Relaxed structures from a DFT study of a Si dangling bond (backed by three O) near the interface of nitrided SiO2 on Si(001)

They can include metastable forms and reference structures, such as a clean host or a free molecule. Learned potentials proposed many of the starting structures, and made any amorphous part.

A periodic cell (H9N18O158Si338, net moment 1 μB), relaxed in HSE06:
523
Lattice="12.1738 12.1738 0 -12.1738 12.1738 0 0.1774 0.0424 29.7856" pbc="T T T"
O 0.735 5.75 0.163
O -7.298 9.832 0.184
O 4.875 9.833 0.188
O 0.737 17.925 0.158
Si -1.471 11.729 0.345
Si 10.703 11.734 0.347
O -4.957 14.762 0.336
O 7.216 14.765 0.339
Si -10.559 12.471 0.38
Si 1.615 12.468 0.381
Si 4.02 5.375 0.578
Si -1.407 7.879 0.618
Si -5.806 10.362 0.625
Si 6.367 10.363 0.627
Si -3.41 15.219 0.574
Si 8.764 15.221 0.578
Si 4.021 17.548 0.578
Si -1.411 20.05 0.599
O 1.286 3.397 0.666
Si -8.749 9.273 0.728
Si 3.424 9.273 0.732
Si -6.392 14.086 0.681
Si 5.782 14.088 0.682
O 1.284 15.573 0.669
Si -3.68 19.166 0.745
Si -3.678 6.989 0.753
Si 0.07 6.336 1.581
Si 0.068 18.513 1.573
Si 1.41 2.202 1.774
Si -1.231 9.88 1.822
Si -2.38 13.432 1.751
Si 9.794 13.435 1.754
Si 1.409 14.375 1.774
Si -1.228 22.05 1.81
Si -3.561 4.959 1.91
Si 3.754 7.287 1.893
Si -4.824 8.64 1.917
Si 7.35 8.64 1.917
Si -7.319 15.834 1.921
Si 4.855 15.834 1.923
Si -3.563 17.134 1.903
Si 3.753 19.461 1.891
Si -9.751 10.932 1.967
Si 2.422 10.933 1.971
Si -6.071 12.207 2.015
Si 6.103 12.208 2.016
Si -0.532 1.84 3.122
Si -1.613 5.44 3.109
Si 1.837 6.755 3.141
Si -0.533 14.013 3.121
Si -1.615 17.615 3.102
Si 1.834 18.93 3.136
Si 9.17 9.284 3.25
Si -4.147 12.787 3.228
Si 8.027 12.788 3.23
Si -5.436 16.495 3.213
Si 6.737 16.494 3.216
Si 0.598 22.474 3.249
Si -6.617 7.915 3.254
Si 5.558 7.915 3.255
Si -3.007 9.285 3.255
Si 0.598 10.302 3.255
Si -7.936 11.639 3.309
Si 4.238 11.639 3.31
Si -9.093 15.141 3.268
Si 3.08 15.14 3.269
Si 0.037 0.02 4.539
Si -1.116 3.648 4.538
Si 2.431 4.883 4.498
Si -2.318 7.328 4.455
Si 0.037 12.196 4.542
Si -4.794 14.646 4.543
Si 7.379 14.645 4.546
Si -1.118 15.824 4.534
Si 2.429 17.058 4.495
Si -2.317 19.502 4.452
Si -6.026 6.104 4.613
Si 1.251 8.507 4.598
Si -7.276 9.757 4.576
Si 4.898 9.757 4.577
Si -6.025 18.277 4.612
Si 1.25 20.681 4.595
Si -3.596 11.026 4.67
Si 8.581 11.024 4.667
Si -8.472 13.415 4.701
Si 3.701 13.415 4.702
Si -2.966 3.078 5.9
Si 0.665 4.277 5.924
Si 4.27 5.487 5.891
Si -4.146 6.722 5.877
Si -0.573 7.918 5.928
Si -9.087 9.132 5.934
Si 3.088 9.132 5.936
Si -5.452 10.377 5.947
Si 6.724 10.377 5.945
Si -2.966 15.253 5.898
Si 0.663 16.451 5.922
Si 4.269 17.661 5.889
Si -4.146 18.896 5.876
Si -0.574 20.091 5.926
Si -1.744 11.61 5.969
Si 10.431 11.609 5.967
Si -10.337 12.79 5.962
Si 1.837 12.792 5.964
Si -6.599 14.031 5.958
Si 5.575 14.031 5.959
Si 1.263 2.466 7.299
Si -3.572 4.907 7.268
Si 0.047 6.101 7.284
Si 3.693 7.3 7.283
Si -4.8 8.532 7.26
Si 7.375 8.532 7.259
Si -1.154 9.751 7.294
Si -9.701 10.954 7.292
Si 2.473 10.954 7.293
Si -6.032 12.194 7.313
Si 6.143 12.193 7.312
Si -2.368 13.441 7.291
Si 9.807 13.439 7.291
Si 1.262 14.642 7.299
Si -7.257 15.862 7.281
Si 4.916 15.863 7.281
Si -3.572 17.081 7.267
Si 0.046 18.275 7.283
Si 3.692 19.474 7.282
Si -1.154 21.924 7.292
Si 3.095 3.068 8.65
Si -6.636 7.913 8.62
Si 5.538 7.913 8.621
Si -2.992 9.148 8.639
Si 9.183 9.148 8.639
Si -7.873 11.578 8.644
Si 4.302 11.577 8.644
Si -4.188 12.801 8.64
Si 7.986 12.8 8.64
Si 3.095 15.243 8.65
Si -5.421 16.486 8.624
Si 6.752 16.486 8.624
Si -0.554 1.867 8.66
Si -1.765 5.513 8.652
Si 1.871 6.705 8.653
Si 0.67 10.335 8.661
Si -0.555 14.042 8.66
Si -1.765 17.687 8.651
Si 1.871 18.879 8.652
Si 0.67 22.508 8.661
Si -1.143 3.703 10.006
Si 2.507 4.899 10.026
Si -6.024 6.121 10.021
Si 6.151 6.121 10.021
Si -2.386 7.332 10.02
Si 1.262 8.512 10.036
Si -7.271 9.733 9.986
Si 4.903 9.733 9.987
Si -3.595 10.968 9.997
Si 8.579 10.967 9.997
Si -12.11 12.184 9.978
Si 0.064 12.185 9.978
Si -8.488 13.404 9.989
Si 3.686 13.404 9.989
Si -4.805 14.641 9.961
Si 7.369 14.641 9.961
Si -1.143 15.877 10.006
Si 2.507 17.074 10.026
Si -2.386 19.506 10.019
Si 1.262 20.685 10.036
Si -2.981 3.094 11.319
Si -5.442 10.344 11.327
Si 6.732 10.344 11.328
Si -1.748 11.567 11.329
Si 10.425 11.566 11.33
Si -6.643 14.026 11.295
Si 5.532 14.026 11.295
Si -2.981 15.268 11.319
Si 0.683 4.285 11.38
Si 4.327 5.54 11.403
Si -4.201 6.719 11.396
Si -0.573 7.929 11.402
Si 3.087 9.125 11.389
Si -10.301 12.776 11.361
Si 1.873 12.777 11.36
Si 0.683 16.46 11.38
Si 4.327 17.714 11.403
Si -4.201 18.893 11.396
Si -0.573 20.103 11.402
Si 3.087 21.299 11.389
Si -6.09 12.182 12.628
Si 6.084 12.181 12.628
Si -2.333 13.432 12.61
Si 9.841 13.432 12.61
Si 1.313 2.441 12.708
Si -3.585 4.872 12.74
Si -4.833 8.553 12.738
Si 7.341 8.553 12.739
Si -9.748 10.938 12.741
Si 2.426 10.938 12.741
Si 1.313 14.616 12.707
Si -7.187 15.848 12.674
Si 4.988 15.848 12.673
Si -3.585 17.046 12.741
Si 0.044 6.092 12.751
Si 3.711 7.357 12.822
Si -1.173 9.776 12.753
Si 0.043 18.267 12.751
Si 3.711 19.531 12.822
Si -1.174 21.949 12.753
Si -4.209 12.833 13.841
Si 7.965 12.832 13.842
Si -0.526 1.812 14.029
Si -7.901 11.554 14.029
Si 4.273 11.554 14.029
Si -0.526 13.987 14.028
Si -8.983 15.226 14.011
Si 3.192 15.226 14.009
Si -1.757 5.417 14.121
Si 1.827 6.734 14.139
Si -3.012 9.181 14.088
Si 9.162 9.181 14.089
Si -5.401 16.423 14.105
Si 6.774 16.422 14.106
Si -1.758 17.592 14.122
Si 1.827 18.909 14.138
Si -6.604 7.978 14.188
Si 5.569 7.978 14.188
Si 0.614 10.353 14.185
Si 0.614 22.526 14.184
Si -3.639 11.131 15.291
Si 8.535 11.13 15.292
Si -4.761 14.528 15.346
Si 7.414 14.528 15.347
Si 2.523 4.84 15.356
Si -2.386 7.293 15.369
Si -8.415 13.396 15.371
Si 3.759 13.396 15.37
Si 2.525 17.014 15.353
Si -2.386 19.467 15.372
Si -1.131 3.561 15.477
Si -7.21 9.88 15.542
Si 4.963 9.88 15.541
Si 0.015 12.225 15.514
Si 12.188 12.224 15.515
Si -1.13 15.736 15.476
Si -6.008 18.222 15.485
Si 6.167 18.223 15.485
Si 1.182 8.524 15.591
Si 1.181 20.699 15.591
Si -6.412 13.445 16.604
Si 5.762 13.444 16.604
Si 0.88 3.861 16.694
Si 4.17 5.824 16.71
Si -4.244 6.976 16.717
Si -5.545 11.217 16.676
Si 6.629 11.215 16.676
Si -2.055 12.177 16.678
Si 10.119 12.174 16.681
Si -10.309 13.087 16.727
Si 1.867 13.088 16.726
Si -2.806 14.579 16.659
Si 9.368 14.576 16.66
Si 0.882 16.036 16.691
Si 4.17 17.999 16.709
Si -4.247 19.149 16.719
Si 3.19 8.893 16.799
Si 3.189 21.068 16.798
Si -0.799 8.084 16.875
H -1.38 9.455 16.925
Si -0.799 20.26 16.877
H -1.381 21.632 16.926
O 3.711 7.361 17.008
O -4.932 8.485 17.009
O 7.238 8.484 17.011
O 3.71 19.536 17.006
O 1.391 2.399 17.26
O 1.392 14.575 17.26
O 0.725 17.056 17.949
O 0.72 4.877 17.954
O -9.852 12.146 17.992
O 2.327 12.148 17.991
H -6.586 14.006 17.969
H 5.587 14.003 17.97
O -3.147 15.381 18.093
O 9.028 15.378 18.094
O 4.23 5.171 18.206
N -2.203 11.349 18.229
N 9.971 11.347 18.233
O 4.229 17.346 18.205
N -4.976 10.803 18.337
N 7.196 10.802 18.337
N -9.161 9.49 18.441
N 3.014 9.49 18.441
O 0.422 10.467 18.381
O 0.419 22.636 18.39
Si -5.131 9.102 18.511
Si 7.041 9.101 18.513
Si -10.216 10.796 18.816
Si 1.96 10.798 18.814
Si -3.762 6.685 19.012
O -6.603 8.748 19.031
O 5.57 8.748 19.037
Si -3.763 18.858 19.013
Si -3.691 11.669 19.079
Si 8.48 11.667 19.081
Si -0.986 7.467 19.229
Si -0.973 10.576 19.196
Si -0.987 19.64 19.23
Si -0.977 22.745 19.203
O -3.974 13.269 19.271
O 8.2 13.267 19.275
O -4.043 8.275 19.402
O 8.131 8.275 19.403
Si 0.839 5.223 19.525
O -5.017 5.832 19.542
Si -3.788 14.869 19.494
Si 8.385 14.868 19.495
Si 0.84 17.397 19.521
O -5.017 18.006 19.55
Si -8.1 8.743 19.607
Si 4.072 8.741 19.608
Si 3.812 5.592 19.72
N -2.222 6.205 19.663
O 0.425 6.79 19.702
Si 3.812 17.768 19.719
N -2.222 18.377 19.659
O 0.424 18.963 19.702
O 3.72 7.193 19.934
O -5.263 15.458 19.873
O 6.911 15.458 19.873
O 3.721 19.369 19.935
N -1.212 9.018 20.04
N -1.217 21.186 20.048
O 2.341 4.987 20.063
O 2.342 17.162 20.061
O -0.291 4.346 20.282
O -0.29 16.515 20.272
O -10.193 11.045 20.41
O 1.979 11.045 20.408
O -0.827 11.7 20.376
O 11.341 11.691 20.387
Si -5.627 16.897 20.54
Si 6.548 16.898 20.535
O -3.405 11.16 20.594
O 8.762 11.151 20.595
Si -1.807 4.797 20.693
O 4.949 4.919 20.66
Si -1.804 16.969 20.686
O 4.95 17.094 20.657
N -2.782 3.3 20.786
N -2.781 15.476 20.784
O -8.133 9.617 20.975
O 4.035 9.612 20.979
Si -2.079 11.681 21.404
Si 10.085 11.67 21.41
Si -9.251 10.586 21.64
Si 2.912 10.577 21.641
Si -1.446 9.024 21.778
Si -1.432 21.189 21.789
O -4.852 17.149 21.943
O 7.323 17.156 21.936
O -2.33 13.081 22.067
O 9.83 13.072 22.068
O -1.683 5.33 22.238
O -2.753 8.203 22.246
O -1.674 17.508 22.228
O -8.687 11.946 22.298
O 3.476 11.933 22.308
Si -2.861 14.575 22.298
Si 9.309 14.569 22.298
O -2.713 20.337 22.284
O -1.694 10.505 22.412
O 10.465 10.493 22.419
O -0.145 8.485 22.578
O -0.111 20.673 22.568
O 2.148 9.716 22.76
O 2.171 21.909 22.774
O -4.319 14.394 23.022
O 7.85 14.395 23.024
O -6.33 12.685 23.082
O 5.838 12.681 23.081
O -1.794 3.002 23.328
O -1.797 15.188 23.332
Si -5.135 5.642 23.383
Si -5.13 17.805 23.391
Si -1.192 4.48 23.532
O 5.445 5.555 23.469
O -4.732 7.202 23.537
Si -1.194 16.667 23.53
O 5.442 17.715 23.465
O 0.414 4.438 23.628
Si 0.928 9.119 23.612
Si -7.864 12.489 23.563
Si 4.305 12.483 23.565
O 0.411 16.62 23.635
O -4.706 19.361 23.559
Si 0.949 21.303 23.616
Si -3.436 8.168 23.723
Si -3.401 20.323 23.77
O 2.891 5.25 24.003
Si -5.188 13.401 23.982
Si 6.983 13.397 23.98
O 2.891 17.427 24.012
O -8.326 13.936 24.163
O 3.844 13.931 24.163
O -3.799 9.644 24.315
O 8.385 9.641 24.326
O -4.399 4.77 24.533
O -4.409 16.922 24.541
Si 4.367 5.438 24.634
O 1.391 7.925 24.594
O 0.355 10.288 24.556
O -4.265 12.243 24.577
O 7.908 12.239 24.572
Si 4.369 17.607 24.635
O 1.416 20.103 24.589
O 0.359 22.461 24.564
Si 1.572 4.652 24.722
H -2.509 7.539 24.657
O -8.006 11.391 24.744
O 4.167 11.389 24.75
Si 1.569 16.831 24.729
O -1.825 5.027 24.909
O -1.839 17.228 24.896
O -1.901 11.436 25.092
O 10.277 11.446 25.093
Si -3.456 10.99 25.164
Si 8.725 10.995 25.169
O -5.992 14.136 25.223
O 6.179 14.13 25.222
Si -7.548 14.635 25.432
Si 4.623 14.63 25.433
O 4.51 6.788 25.509
O -7.513 16.256 25.469
O 4.66 16.25 25.47
O 4.528 18.956 25.51
O 1.888 3.312 25.558
Si -3.22 4.635 25.641
O 1.883 15.489 25.562
Si -3.22 16.807 25.64
Si -0.527 10.909 25.742
Si -0.525 23.087 25.746
O 1.108 5.668 25.864
O -6.827 9.388 25.916
O 5.348 9.387 25.918
O 1.104 17.85 25.868
Si 0.877 7.235 25.963
Si 0.877 19.419 25.952
O -0.693 7.414 26.249
Si -7.822 10.658 26.155
Si 4.354 10.656 26.16
O -0.699 19.612 26.201
O -3.11 15.318 26.264
O 9.042 15.322 26.272
Si -6.928 7.861 26.481
Si 5.242 7.858 26.479
O -11.845 12.045 26.508
O 0.328 12.041 26.505
O -9.202 10.016 26.724
O 2.974 10.014 26.73
O -3.818 10.773 26.723
O 8.359 10.78 26.726
O -3.493 5.652 26.842
O 6.709 7.349 26.838
O -3.497 17.812 26.85
O -5.458 7.367 26.852
O -0.924 9.857 26.893
N -8.394 14.236 26.904
N 3.777 14.231 26.904
O -0.932 22.039 26.899
Si 2.291 2.939 27.082
Si 2.289 15.11 27.084
O 1.666 7.811 27.233
O 1.652 19.996 27.231
O -2.983 20.356 27.217
O -2.973 8.186 27.262
Si -1.377 8.389 27.333
O -7.338 11.759 27.257
O 4.838 11.758 27.261
Si -1.388 20.562 27.304
Si -4.04 7.002 27.506
O -1.372 13.679 27.496
O 10.799 13.687 27.493
Si -4.043 19.174 27.49
Si -2.777 14.448 27.598
Si 9.392 14.452 27.602
O 1.157 2.013 27.719
Si 2.849 8.748 27.741
O 1.158 14.181 27.721
Si 2.843 20.924 27.736
Si 0.063 0.851 27.771
O 4.263 7.945 27.767
Si 0.065 13.017 27.771
H -4.901 13.525 27.799
H 7.27 13.53 27.802
O 4.254 20.117 27.76
N -3.937 13.229 27.865
N 8.233 13.232 27.872
O 2.328 4.236 28.076
Si -3.728 11.557 28.136
Si 8.445 11.561 28.141
Si -7.967 13.036 28.056
Si 4.207 13.035 28.058
O 2.329 16.405 28.078
O -0.855 8.094 28.817
O -0.879 20.242 28.79
O -2.644 3.317 28.855
O -2.306 11.341 28.908
O 9.867 11.348 28.911
O -2.644 15.487 28.851
O -9.226 12.617 28.988
O 2.95 12.613 28.991
O -6.829 13.662 29.021
O 5.344 13.665 29.022
O -4.217 6.772 29.08
O -4.865 10.863 29.053
O 7.309 10.861 29.055
O -4.214 18.967 29.068
H 5.099 5.62 29.201
H 5.1 17.792 29.201
O 2.563 21.366 29.25
O 2.563 9.19 29.253
N 0.212 0.124 29.357
N 0.213 12.291 29.357
Si 2.08 4.688 29.631
Si 2.081 16.86 29.632
